Relaxed structures from a DFT study of interstitial H next to interstitial H in TiO2 (P42/mnm)

They can include metastable forms, forms that only their symmetry keeps from distorting, and reference structures, such as a clean host or a free molecule. Many lattices were held, and may come from another functional. Learned potentials proposed many of the starting structures, and made any amorphous part.

A supercell with the defect (2 H, 96 O and 48 Ti atoms, charge +2), relaxed in r2SCAN:
146
Lattice="0 9.1924 8.8595 9.1924 0 -8.8595 0 9.1924 -8.8595" pbc="T T T"
O 7.785 7.803 -14.773
Ti 6.892 6.967 -13.282
O 8.302 10.09 -13.292
Ti 6.896 11.444 -13.291
Ti 9.124 4.678 -11.897
O 7.797 7.792 -11.811
Ti 4.581 9.153 -11.847
O 6.004 10.579 -11.816
O 7.794 12.39 -11.816
Ti 9.183 13.775 -11.796
Ti 6.896 11.489 -10.352
O 8.316 5.492 -10.335
Ti 6.895 6.88 -10.332
O 5.499 8.272 -10.341
O 3.761 10.104 -10.334
O 8.3 10.086 -10.34
O 5.491 12.878 -10.339
O 8.295 14.696 -10.335
O 7.763 3.227 -8.868
O 5.998 5.988 -8.86
O 7.783 7.788 -8.855
O 3.147 7.882 -8.86
Ti 9.174 9.169 -8.863
O 1.54 10.403 -8.853
O 6.022 10.58 -8.857
O 7.801 12.393 -8.863
Ti 9.143 4.677 -8.785
Ti 4.711 9.175 -8.845
H 2.129 9.618 -8.794
O 8.304 0.932 -7.386
Ti 6.893 2.363 -7.39
O 5.48 3.708 -7.389
O 3.695 5.523 -7.381
O 8.285 5.497 -7.363
Ti 2.289 6.942 -7.389
Ti 6.841 6.881 -7.376
O 0.867 8.289 -7.393
O 5.49 8.283 -7.366
O 3.733 10.123 -7.395
O 8.303 10.091 -7.38
Ti 6.93 11.514 -7.376
O 5.499 12.886 -7.387
O 8.295 14.695 -7.391
Ti 2.33 11.613 -7.31
Ti 6.874 16.076 -7.35
O 5.993 1.399 -5.917
O 3.188 3.199 -5.909
O 7.789 3.206 -5.905
Ti 4.589 4.568 -5.9
O 1.399 6 -5.906
O 6 6 -5.898
O 3.188 7.812 -5.901
O 7.793 7.797 -5.915
Ti 0.057 9.206 -5.908
Ti 4.574 9.28 -5.911
O 1.421 10.599 -5.914
O 6.008 10.595 -5.9
O 3.209 12.403 -5.888
O 7.798 12.402 -5.905
Ti 4.657 13.787 -5.897
O 6.003 15.191 -5.9
Ti 9.182 4.596 -5.843
Ti 6.896 6.957 -4.45
O 3.701 0.899 -4.433
O 5.496 3.696 -4.435
O 3.709 5.504 -4.43
O 8.302 5.502 -4.425
Ti 2.33 6.894 -4.446
O 0.9 8.289 -4.43
O 5.493 8.301 -4.431
O 3.696 10.101 -4.42
O 8.315 10.103 -4.427
Ti 2.292 11.484 -4.377
Ti 6.942 11.482 -4.419
O 0.897 12.884 -4.425
O 5.497 12.898 -4.422
O 3.7 14.692 -4.437
O 8.289 14.703 -4.449
Ti 2.292 16.064 -4.437
O 5.493 17.489 -4.441
O 3.209 3.225 -2.983
Ti 4.656 4.631 -2.965
O 6.012 5.998 -2.962
O 3.189 7.791 -2.954
Ti 4.598 9.17 -2.956
O 5.996 10.586 -2.955
O 3.19 12.397 -2.951
Ti 4.592 13.82 -2.964
O 1.398 15.188 -2.955
O 6.003 15.19 -2.958
O 3.188 17 -2.953
O 1.404 5.946 -2.938
O 7.786 7.817 -2.944
Ti 0.007 9.186 -2.947
O 1.403 10.587 -2.95
O 7.779 12.41 -2.94
Ti 2.541 2.318 -1.543
H 0.176 2.706 -1.487
O 3.717 5.502 -1.487
Ti 2.293 6.874 -1.483
Ti 6.899 6.886 -1.512
O 0.894 8.276 -1.477
O 5.49 8.282 -1.481
O 3.702 10.091 -1.476
O 8.35 10.183 -1.471
Ti 2.318 11.475 -1.46
Ti 6.774 11.523 -1.476
O 0.898 12.89 -1.477
O 5.46 12.898 -1.473
O 3.693 14.718 -1.474
Ti 2.247 16.105 -1.476
O 0.858 17.473 -1.469
O 0.798 3.468 -1.446
O 3.169 3.226 -0.01
Ti 4.626 4.644 -0.002
O 1.405 5.939 -0.021
O 5.999 5.993 -0.005
O 3.19 7.782 -0.004
O 7.756 7.798 -0.005
Ti 4.605 9.164 -0.008
Ti 9.005 9.177 0.001
O 1.401 10.589 -0.003
O 5.997 10.581 0.002
O 3.188 12.397 0.004
Ti 0.004 13.788 -0.016
Ti 4.531 13.836 0.008
O 1.411 15.187 0.003
O 0.885 3.67 1.466
O 3.708 5.494 1.48
Ti 2.334 6.895 1.488
O 0.897 8.278 1.471
O 5.486 8.286 1.476
O 3.691 10.09 1.465
Ti 2.295 11.475 1.459
O 0.899 12.888 1.472
O 1.4 5.983 2.945
O 3.192 7.79 2.947
Ti 0 9.168 2.937
Ti 4.58 9.241 2.933
O 1.401 10.585 2.948
Ti 0.035 13.802 2.902
O 0.899 8.291 4.431
Ti 2.238 11.491 4.396
O 0.88 12.886 4.429
Ti 0.059 9.208 5.905
O 1.453 10.581 5.919
